Relaxed structures: P42/nmc HfO2(001) on Fm-3m SnTe(100)

8 cells of HfO2(001) on 5 of SnTe(100), with [1-10] along [01-3]; the film is strained by −0.6% and −0.6% in the plane and +0.4% along its normal. The learned potential PET-MAD placed the film on the substrate, for up to three pairs of terminations. DFT then relaxed up to 6 Å on each side of the interface, with the rest of the substrate held and the rest of the film rigid, and the same atoms of each slab alone.

The interface (56 Hf, 112 O, 35 Sn and 35 Te atoms), relaxed in r2SCAN+rVV10:
238
Lattice="4.4811 8.9622 0 -8.9622 4.4811 0 0 0 53.76" pbc="T T F"
Te -2.251 2.232 7.195
Te -6.732 6.713 7.195
Te -2.25 6.714 7.195
Te 2.231 6.714 7.195
Te -2.251 11.195 7.195
Sn 0 0.02 7.3
Sn -4.481 4.501 7.3
Sn 0 4.501 7.3
Sn -4.481 8.982 7.3
Sn 0 8.982 7.3
Sn -2.249 2.244 10.217
Sn -6.73 6.725 10.217
Sn -2.249 6.725 10.217
Sn 2.232 6.725 10.217
Sn -2.249 11.206 10.217
Te -4.497 4.472 10.283
Te -0.016 4.472 10.283
Te -4.497 8.953 10.283
Te -0.016 8.953 10.283
Te 4.465 8.953 10.283
Sn 0 0 13.517
Te -2.24 2.24 13.517
Sn -4.481 4.481 13.517
Sn 0 4.481 13.517
Te -6.722 6.722 13.517
Te -2.24 6.722 13.517
Te 2.24 6.722 13.517
Sn -4.481 8.962 13.517
Sn 0 8.962 13.517
Te -2.24 11.203 13.517
Te 0 0 16.685
Sn -2.24 2.24 16.685
Te -4.481 4.481 16.685
Te 0 4.481 16.685
Sn -6.722 6.722 16.685
Sn -2.24 6.722 16.685
Sn 2.24 6.722 16.685
Te -4.481 8.962 16.685
Te 0 8.962 16.685
Sn -2.24 11.203 16.685
Sn 0 0 19.854
Te -2.24 2.24 19.854
Sn -4.481 4.481 19.854
Sn 0 4.481 19.854
Te -6.722 6.722 19.854
Te -2.24 6.722 19.854
Te 2.24 6.722 19.854
Sn -4.481 8.962 19.854
Sn 0 8.962 19.854
Te -2.24 11.203 19.854
Te -0.02 0.011 23.113
Sn -2.24 2.249 23.103
Te -4.508 4.503 23.075
Te -0.023 4.499 23.122
Sn -6.7 6.707 23.112
Sn -2.249 6.738 23.124
Sn 2.265 6.692 23.146
Te -4.491 8.971 23.075
Te -0.027 8.977 23.077
Sn -2.254 11.183 23.134
Te -2.289 2.29 26.061
Sn 0.124 4.351 26.119
Sn -4.385 4.457 26.092
Te 2.212 6.723 26.14
Sn 0.073 8.931 26.07
Sn -4.425 13.288 26.13
Te -6.719 6.693 26.151
Sn -4.383 8.867 26.208
Te -2.252 6.781 26.262
Te -2.276 11.21 26.272
O 0.327 6.814 28.936
O -4.02 8.558 28.922
O -1.518 1.732 28.994
O 1.372 3.508 28.953
O -6.233 4.62 28.965
O -2.878 4.998 28.982
O -0.485 10.186 28.99
O -4.928 11.939 28.955
Hf -5.698 2.929 29.839
Hf -6.89 6.335 29.809
Hf -3.334 6.769 29.782
Hf -2.172 3.356 29.907
Hf 0.895 5.197 29.892
Hf -0.129 8.498 29.93
Hf -4.447 10.224 29.92
Hf 3.462 9.037 29.978
O -5.121 6.665 30.721
O -1.861 7.778 30.703
O -0.695 4.353 30.844
O 2.675 5.536 30.753
O -2.777 11.022 30.766
O -3.931 3.135 30.871
O -8.366 5.406 30.854
O 1.671 8.731 30.862
O -1.692 2.03 31.619
O -6.109 4.155 31.603
O -2.92 5.574 31.609
O 0.468 6.491 31.618
O -7.311 7.592 31.59
O -4.064 8.949 31.642
O -5.037 12.109 31.621
O -0.544 9.715 31.656
Hf 2.273 6.83 32.54
Hf -2.241 9.061 32.532
Hf 0.072 2.325 32.589
Hf -4.403 4.572 32.576
Hf -1.119 5.687 32.591
Hf -5.565 7.944 32.558
Hf 1.179 10.174 32.593
Hf -3.265 12.422 32.562
O -3.839 2.921 33.59
O -0.532 4.021 33.574
O -8.338 5.136 33.58
O -5.016 6.272 33.552
O -1.664 7.421 33.556
O 1.741 8.505 33.585
O -6.174 9.634 33.551
O -2.725 10.756 33.57
O -2.743 5.145 34.145
O -3.901 8.492 34.147
O -1.616 1.771 34.159
O -6.094 4.023 34.153
O 0.565 6.253 34.155
O -7.249 7.374 34.151
O -0.469 9.637 34.174
O -4.987 11.847 34.155
Hf -2.192 3.457 35.173
Hf 1.169 4.578 35.173
Hf -6.673 5.698 35.173
Hf -3.312 6.818 35.173
Hf 0.049 7.938 35.173
Hf 3.41 9.059 35.173
Hf -4.432 10.179 35.173
Hf -1.071 11.299 35.173
O -3.872 2.896 36.216
O -0.511 4.016 36.216
O -8.353 5.136 36.216
O -4.992 6.256 36.216
O -1.631 7.377 36.216
O 1.729 8.497 36.216
O -6.113 9.617 36.216
O -2.752 10.738 36.216
O -1.631 1.776 36.717
O -6.112 4.017 36.717
O -2.751 5.137 36.717
O 0.609 6.258 36.717
O -7.232 7.378 36.717
O -3.872 8.498 36.717
O -0.511 9.618 36.717
O -4.992 11.859 36.717
Hf 0.049 2.336 37.761
Hf -4.432 4.577 37.761
Hf -1.071 5.697 37.761
Hf 2.289 6.817 37.761
Hf -5.553 7.938 37.761
Hf -2.192 9.058 37.761
Hf 1.169 10.178 37.761
Hf -3.312 12.419 37.761
O -3.871 2.897 38.804
O -0.51 4.017 38.804
O -8.352 5.138 38.804
O -4.991 6.258 38.804
O -1.63 7.378 38.804
O 1.731 8.498 38.804
O -6.111 9.619 38.804
O -2.75 10.739 38.804
O -1.633 1.776 39.306
O -6.114 4.016 39.306
O -2.753 5.137 39.306
O 0.608 6.257 39.306
O -7.234 7.377 39.306
O -3.873 8.498 39.306
O -0.513 9.618 39.306
O -4.994 11.858 39.306
Hf -2.192 3.457 40.347
Hf 1.169 4.578 40.347
Hf -6.673 5.698 40.347
Hf -3.312 6.818 40.347
Hf 0.049 7.938 40.347
Hf 3.41 9.059 40.347
Hf -4.432 10.179 40.347
Hf -1.071 11.299 40.347
O -3.87 2.892 41.367
O -0.509 4.012 41.367
O -8.351 5.133 41.367
O -4.991 6.253 41.367
O -1.63 7.373 41.367
O 1.731 8.493 41.367
O -6.111 9.614 41.367
O -2.75 10.734 41.367
O -1.629 1.773 41.959
O -6.11 4.014 41.959
O -2.749 5.134 41.959
O 0.612 6.254 41.959
O -7.23 7.375 41.959
O -3.869 8.495 41.959
O -0.509 9.615 41.959
O -4.99 11.856 41.959
Hf 0.048 2.335 42.965
Hf -4.433 4.576 42.965
Hf -1.072 5.696 42.965
Hf 2.289 6.816 42.965
Hf -5.553 7.937 42.965
Hf -2.192 9.057 42.965
Hf 1.169 10.177 42.965
Hf -3.312 12.418 42.965
O -3.85 2.902 43.946
O -0.489 4.023 43.946
O -8.331 5.143 43.946
O -4.97 6.263 43.946
O -1.609 7.384 43.946
O 1.752 8.504 43.946
O -6.09 9.624 43.946
O -2.729 10.744 43.946
O -1.605 1.783 44.667
O -6.086 4.024 44.667
O -2.725 5.144 44.667
O 0.636 6.265 44.667
O -7.206 7.385 44.667
O -3.845 8.505 44.667
O -0.484 9.625 44.667
O -4.965 11.866 44.667
Hf -2.17 3.463 45.611
Hf 1.191 4.583 45.611
Hf -6.651 5.703 45.611
Hf -3.29 6.824 45.611
Hf 0.07 7.944 45.611
Hf 3.431 9.064 45.611
Hf -4.411 10.184 45.611
Hf -1.05 11.305 45.611
O -3.85 2.907 46.564
O -0.49 4.027 46.564
O -8.331 5.147 46.564
O -4.971 6.268 46.564
O -1.61 7.388 46.564
O 1.751 8.508 46.564
O -6.091 9.629 46.564
O -2.73 10.749 46.564

The strained slab of P42/nmc HfO2(001) alone (56 Hf and 112 O atoms), relaxed in r2SCAN+rVV10:
168
Lattice="4.4811 8.9622 0 -8.9622 4.4811 0 0 0 30.72" pbc="T T F"
O -1.464 1.188 6.556
O -6.14 4.02 6.568
O -2.584 4.549 6.554
O 0.585 6.26 6.569
O -7.261 7.379 6.569
O -3.701 7.911 6.554
O -0.54 9.621 6.569
O -4.822 11.271 6.555
Hf -2.013 2.843 7.485
Hf 1.133 4.61 7.509
Hf -6.71 5.73 7.51
Hf -3.134 6.204 7.484
Hf 0.012 7.971 7.508
Hf 3.588 8.444 7.485
Hf -4.252 9.565 7.485
Hf -1.109 11.333 7.508
O -3.793 2.571 8.413
O -0.428 3.696 8.414
O -8.271 4.814 8.413
O -4.913 5.935 8.414
O -1.546 7.052 8.411
O 1.809 8.175 8.415
O -6.031 9.291 8.412
O -2.668 10.417 8.415
O -1.599 1.602 9.234
O -6.021 3.665 9.243
O -2.719 4.959 9.233
O 0.703 5.902 9.244
O -7.141 7.023 9.244
O -3.837 8.321 9.233
O -0.419 9.262 9.244
O -4.96 11.682 9.233
Hf 0.028 2.34 10.188
Hf -4.464 4.577 10.188
Hf -1.091 5.7 10.185
Hf 2.257 6.818 10.189
Hf -5.584 7.937 10.185
Hf -2.212 9.062 10.189
Hf 1.137 10.177 10.186
Hf -3.332 12.422 10.186
O -3.892 2.88 11.188
O -0.536 4.001 11.189
O -8.379 5.119 11.188
O -5.012 6.243 11.189
O -1.656 7.359 11.188
O 1.71 8.484 11.189
O -6.131 9.602 11.188
O -2.778 10.722 11.189
O -1.655 1.773 11.777
O -6.14 4.021 11.771
O -2.779 5.132 11.776
O 0.583 6.262 11.771
O -7.261 7.381 11.771
O -3.896 8.494 11.776
O -0.541 9.621 11.771
O -5.019 11.854 11.776
Hf -2.207 3.46 12.792
Hf 1.154 4.58 12.792
Hf -6.688 5.7 12.792
Hf -3.327 6.821 12.792
Hf 0.033 7.941 12.792
Hf 3.394 9.061 12.792
Hf -4.448 10.181 12.792
Hf -1.087 11.302 12.792
O -3.888 2.898 13.835
O -0.527 4.018 13.835
O -8.369 5.139 13.835
O -5.008 6.259 13.835
O -1.647 7.379 13.835
O 1.714 8.5 13.835
O -6.128 9.62 13.835
O -2.767 10.74 13.835
O -1.647 1.779 14.336
O -6.128 4.019 14.336
O -2.767 5.14 14.336
O 0.594 6.26 14.336
O -7.248 7.38 14.336
O -3.887 8.501 14.336
O -0.526 9.621 14.336
O -5.007 11.861 14.336
Hf 0.033 2.339 15.38
Hf -4.448 4.579 15.38
Hf -1.087 5.7 15.38
Hf 2.274 6.82 15.38
Hf -5.568 7.94 15.38
Hf -2.207 9.06 15.38
Hf 1.153 10.181 15.38
Hf -3.328 12.421 15.38
O -3.886 2.9 16.424
O -0.525 4.02 16.424
O -8.367 5.14 16.424
O -5.006 6.26 16.424
O -1.645 7.381 16.424
O 1.715 8.501 16.424
O -6.127 9.621 16.424
O -2.766 10.741 16.424
O -1.648 1.778 16.925
O -6.129 4.019 16.925
O -2.769 5.139 16.925
O 0.592 6.26 16.925
O -7.25 7.38 16.925
O -3.889 8.5 16.925
O -0.528 9.62 16.925
O -5.009 11.861 16.925
Hf -2.207 3.46 17.967
Hf 1.154 4.58 17.967
Hf -6.688 5.7 17.967
Hf -3.327 6.821 17.967
Hf 0.033 7.941 17.967
Hf 3.394 9.061 17.967
Hf -4.448 10.181 17.967
Hf -1.087 11.302 17.967
O -3.886 2.894 18.986
O -0.525 4.015 18.986
O -8.367 5.135 18.986
O -5.006 6.255 18.986
O -1.645 7.376 18.986
O 1.716 8.496 18.986
O -6.126 9.616 18.986
O -2.765 10.736 18.986
O -1.644 1.776 19.578
O -6.125 4.016 19.578
O -2.765 5.137 19.578
O 0.596 6.257 19.578
O -7.246 7.377 19.578
O -3.885 8.497 19.578
O -0.524 9.618 19.578
O -5.005 11.858 19.578
Hf 0.033 2.338 20.584
Hf -4.448 4.578 20.584
Hf -1.087 5.699 20.584
Hf 2.273 6.819 20.584
Hf -5.568 7.939 20.584
Hf -2.208 9.059 20.584
Hf 1.153 10.18 20.584
Hf -3.328 12.42 20.584
O -3.865 2.905 21.565
O -0.504 4.025 21.565
O -8.346 5.146 21.565
O -4.985 6.266 21.565
O -1.625 7.386 21.565
O 1.736 8.506 21.565
O -6.106 9.627 21.565
O -2.745 10.747 21.565
O -1.62 1.786 22.287
O -6.101 4.027 22.287
O -2.74 5.147 22.287
O 0.62 6.267 22.287
O -7.221 7.387 22.287
O -3.861 8.508 22.287
O -0.5 9.628 22.287
O -4.981 11.868 22.287
Hf -2.185 3.465 23.231
Hf 1.175 4.586 23.231
Hf -6.667 5.706 23.231
Hf -3.306 6.826 23.231
Hf 0.055 7.946 23.231
Hf 3.416 9.066 23.231
Hf -4.426 10.187 23.231
Hf -1.065 11.307 23.231
O -3.866 2.909 24.183
O -0.505 4.03 24.183
O -8.347 5.15 24.183
O -4.986 6.27 24.183
O -1.625 7.391 24.183
O 1.735 8.511 24.183
O -6.106 9.631 24.183
O -2.746 10.751 24.183
